Relaxed structures: MgV2O2F8

One point defect at a time was put into a sheet of MgV2O2F8: V vacancy; F vacancy (site 2 of 3); F vacancy (site 3 of 3). The perfect cell has 26 atoms. Its lattice was held, and the atoms relaxed.

A sheet of MgV2O2F8, relaxed in r2SCAN:
26
Lattice="-6.7801 5.1223 0 -3.87 -5.1224 0 0 0 19.1556" pbc="T T F"
O -2.515 -2.123 6.557
O -3.97 2.999 6.557
V -2.607 -2.054 8.101
V -4.062 3.069 8.101
F -4.053 -0.961 8.384
F -5.508 4.161 8.384
F -3.701 -3.488 8.464
F -6.852 -0.609 8.464
F -1.527 -0.609 8.464
F -5.156 1.635 8.464
F -8.02 2.036 8.657
F -2.695 2.036 8.657
Mg -5.325 0 9.578
Mg 0 0 9.578
F -2.63 -2.036 10.499
F -4.086 3.087 10.499
F -5.494 -1.635 10.692
F -9.124 0.609 10.692
F -3.799 0.609 10.692
F -6.949 3.487 10.692
F -6.597 0.961 10.772
F -1.272 0.961 10.772
V -8.043 2.053 11.055
V -2.718 2.053 11.055
O -8.135 2.123 12.598
O -2.81 2.123 12.598

A sheet of MgV2O2F8, relaxed in PBEsol:
26
Lattice="-6.8204 5.1527 0 -3.8802 -5.136 0 0 0 19.1556" pbc="T T F"
O -2.533 -2.12 6.547
O -4.003 3.024 6.547
V -2.616 -2.058 8.098
V -4.086 3.087 8.098
F -4.059 -0.967 8.393
F -5.529 4.177 8.393
F -3.706 -3.496 8.455
F -6.88 -0.607 8.455
F -1.53 -0.616 8.455
F -5.176 1.648 8.455
F -8.069 2.062 8.64
F -2.719 2.054 8.64
Mg -5.35 0.008 9.578
Mg 0 0 9.578
F -2.632 -2.045 10.516
F -4.102 3.099 10.516
F -5.524 -1.632 10.7
F -9.171 0.632 10.7
F -3.82 0.624 10.7
F -6.994 3.513 10.7
F -6.641 0.984 10.762
F -1.291 0.975 10.762
V -8.085 2.074 11.058
V -2.735 2.066 11.058
O -8.167 2.137 12.608
O -2.817 2.128 12.608

A sheet of MgV2O2F8, relaxed in r2SCAN+D3(BJ)-ATM:
26
Lattice="-6.745 5.0958 0 -3.8605 -5.1099 0 0 0 19.1556" pbc="T T F"
O -2.497 -2.127 6.556
O -3.939 2.976 6.556
V -2.596 -2.052 8.098
V -4.038 3.051 8.098
F -4.042 -0.959 8.372
F -5.484 4.143 8.372
F -3.694 -3.481 8.463
F -6.825 -0.612 8.463
F -1.522 -0.605 8.463
F -5.137 1.622 8.463
F -7.976 2.012 8.663
F -2.673 2.02 8.663
Mg -5.303 -0.007 9.578
Mg 0 0 9.578
F -2.63 -2.027 10.493
F -4.072 3.076 10.493
F -5.469 -1.636 10.693
F -9.084 0.591 10.693
F -3.781 0.598 10.693
F -6.911 3.466 10.693
F -6.563 0.945 10.783
F -1.261 0.952 10.783
V -8.009 2.038 11.057
V -2.707 2.045 11.057
O -8.108 2.113 12.6
O -2.806 2.12 12.6

A neutral V vacancy in a sheet of MgV2O2F8, 26-atom cell, spin-polarized, relaxed in r2SCAN:
25
Lattice="-6.7801 5.1223 0 -3.87 -5.1224 0 0 0 19.1556" pbc="T T F"
O -2.697 -1.986 6.442
O -4.003 3.024 6.638
V -2.581 -2.073 7.983
V -4.061 3.068 8.184
F -7.987 2.011 8.262
F -3.643 -3.496 8.506
F -1.502 -0.663 8.506
F -6.836 -0.62 8.529
F -5.142 1.623 8.529
F -5.499 4.154 8.541
F -3.987 -1.011 8.562
F -2.69 2.032 8.721
Mg -5.318 -0.005 9.637
Mg -0.001 0.001 9.681
F -2.515 -2.123 10.647
F -4.083 3.085 10.581
F -5.473 -1.645 10.779
F -3.783 0.592 10.779
F -1.283 0.969 10.825
F -9.168 0.707 10.94
F -6.528 0.909 10.884
F -7.055 3.503 10.94
O -8.238 2.2 11.013
V -2.725 2.059 11.14
O -2.806 2.12 12.683

A neutral V vacancy in a sheet of MgV2O2F8, 26-atom cell, spin-polarized, relaxed in PBEsol:
25
Lattice="-6.8204 5.1527 0 -3.8802 -5.136 0 0 0 19.1556" pbc="T T F"
O -2.782 -1.932 6.419
O -4.025 3.041 6.651
V -2.628 -2.048 7.962
F -8.069 2.062 8.183
V -4.078 3.081 8.203
F -3.67 -3.491 8.476
F -1.525 -0.652 8.476
F -6.867 -0.621 8.546
F -5.159 1.64 8.546
F -4.013 -1.002 8.593
F -5.52 4.17 8.559
F -2.707 2.045 8.724
Mg -0.016 0.012 9.639
Mg -5.362 0.017 9.694
F -4.082 3.084 10.631
F -2.512 -2.136 10.674
F -5.484 -1.662 10.807
F -3.78 0.593 10.807
F -1.276 0.964 10.827
F -9.179 0.724 10.901
F -6.589 0.944 10.872
F -7.085 3.496 10.901
O -8.238 2.19 10.967
V -2.722 2.056 11.162
O -2.784 2.103 12.714

A neutral V vacancy in a sheet of MgV2O2F8, 26-atom cell, spin-polarized, relaxed in r2SCAN+D3(BJ)-ATM:
25
Lattice="-6.745 5.0958 0 -3.8605 -5.1099 0 0 0 19.1556" pbc="T T F"
O -2.676 -1.991 6.445
O -3.972 3.001 6.631
V -2.569 -2.072 7.987
V -4.038 3.05 8.176
F -7.942 1.987 8.28
F -3.636 -3.49 8.509
F -1.496 -0.659 8.509
F -6.809 -0.623 8.522
F -5.122 1.61 8.522
F -5.475 4.136 8.527
F -3.976 -1.009 8.555
F -2.669 2.016 8.724
Mg -5.301 -0.008 9.635
Mg -6.744 5.095 9.684
F -2.509 -2.118 10.641
F -4.072 3.076 10.57
F -5.451 -1.643 10.778
F -3.77 0.583 10.778
F -1.274 0.962 10.836
F -9.126 0.686 10.946
F -6.504 0.9 10.891
F -7.014 3.482 10.946
O -8.198 2.18 11.021
V -2.717 2.053 11.138
O -2.804 2.119 12.681

A neutral F vacancy (site 2 of 3) in a sheet of MgV2O2F8, 26-atom cell, spin-polarized, relaxed in r2SCAN:
25
Lattice="-6.7801 5.1223 0 -3.87 -5.1224 0 0 0 19.1556" pbc="T T F"
O -4.131 3.121 6.469
O -8.707 2.555 7.266
F -4.197 -0.852 8.04
V -4.17 3.151 8.016
F -5.612 4.24 8.347
V -2.765 -1.934 8.413
F -6.971 -0.508 8.402
F -5.286 1.722 8.402
F -2.788 2.106 8.466
F -3.889 -3.398 8.687
F -1.664 -0.453 8.687
Mg -5.363 0.028 9.428
Mg -0.01 0.008 9.672
F -2.435 -2.183 10.284
F -4.081 3.083 10.366
F -5.456 -1.678 10.5
F -3.746 0.585 10.5
F -9.002 0.537 10.664
F -6.847 3.39 10.664
F -6.445 0.846 10.86
F -1.258 0.95 10.914
V -2.722 2.057 10.951
V -7.884 1.934 11.193
O -2.908 2.197 12.479
O -8.078 2.08 12.723

A neutral F vacancy (site 2 of 3) in a sheet of MgV2O2F8, 26-atom cell, spin-polarized, relaxed in PBEsol:
25
Lattice="-6.8204 5.1527 0 -3.8802 -5.136 0 0 0 19.1556" pbc="T T F"
O -4.153 3.138 6.492
O -2.055 -2.481 7.102
F -4.218 -0.847 8.041
V -4.183 3.16 8.046
V -2.794 -1.923 8.354
F -6.991 -0.506 8.421
F -5.303 1.727 8.421
F -5.628 4.252 8.38
F -2.796 2.113 8.474
F -3.855 -3.418 8.651
F -1.646 -0.494 8.651
Mg -5.389 0.038 9.468
Mg -0.005 0.004 9.68
F -2.409 -2.214 10.223
F -4.098 3.096 10.389
F -5.476 -1.672 10.521
F -3.768 0.589 10.521
F -9.048 0.559 10.698
F -6.891 3.415 10.698
F -6.493 0.871 10.901
F -1.264 0.955 10.887
V -2.734 2.065 10.966
V -7.931 1.958 11.188
O -2.902 2.193 12.505
O -8.154 2.126 12.717

A neutral F vacancy (site 2 of 3) in a sheet of MgV2O2F8, 26-atom cell, spin-polarized, relaxed in r2SCAN+D3(BJ)-ATM:
25
Lattice="-6.745 5.0958 0 -3.8605 -5.1099 0 0 0 19.1556" pbc="T T F"
O -4.112 3.107 6.459
O -8.629 2.506 7.315
F -4.178 -0.857 8.026
V -4.152 3.137 8.006
F -5.594 4.226 8.336
V -2.75 -1.936 8.43
F -6.947 -0.507 8.393
F -5.271 1.711 8.393
F -2.771 2.094 8.456
F -3.888 -3.387 8.696
F -1.665 -0.444 8.696
Mg -5.34 0.021 9.415
Mg -0.011 0.008 9.675
F -2.438 -2.172 10.302
F -4.067 3.072 10.351
F -5.431 -1.681 10.491
F -3.728 0.574 10.491
F -8.96 0.52 10.664
F -6.81 3.367 10.664
F -6.409 0.829 10.861
F -1.247 0.942 10.928
V -2.711 2.048 10.946
V -7.846 1.915 11.198
O -2.908 2.197 12.472
O -8.035 2.057 12.729
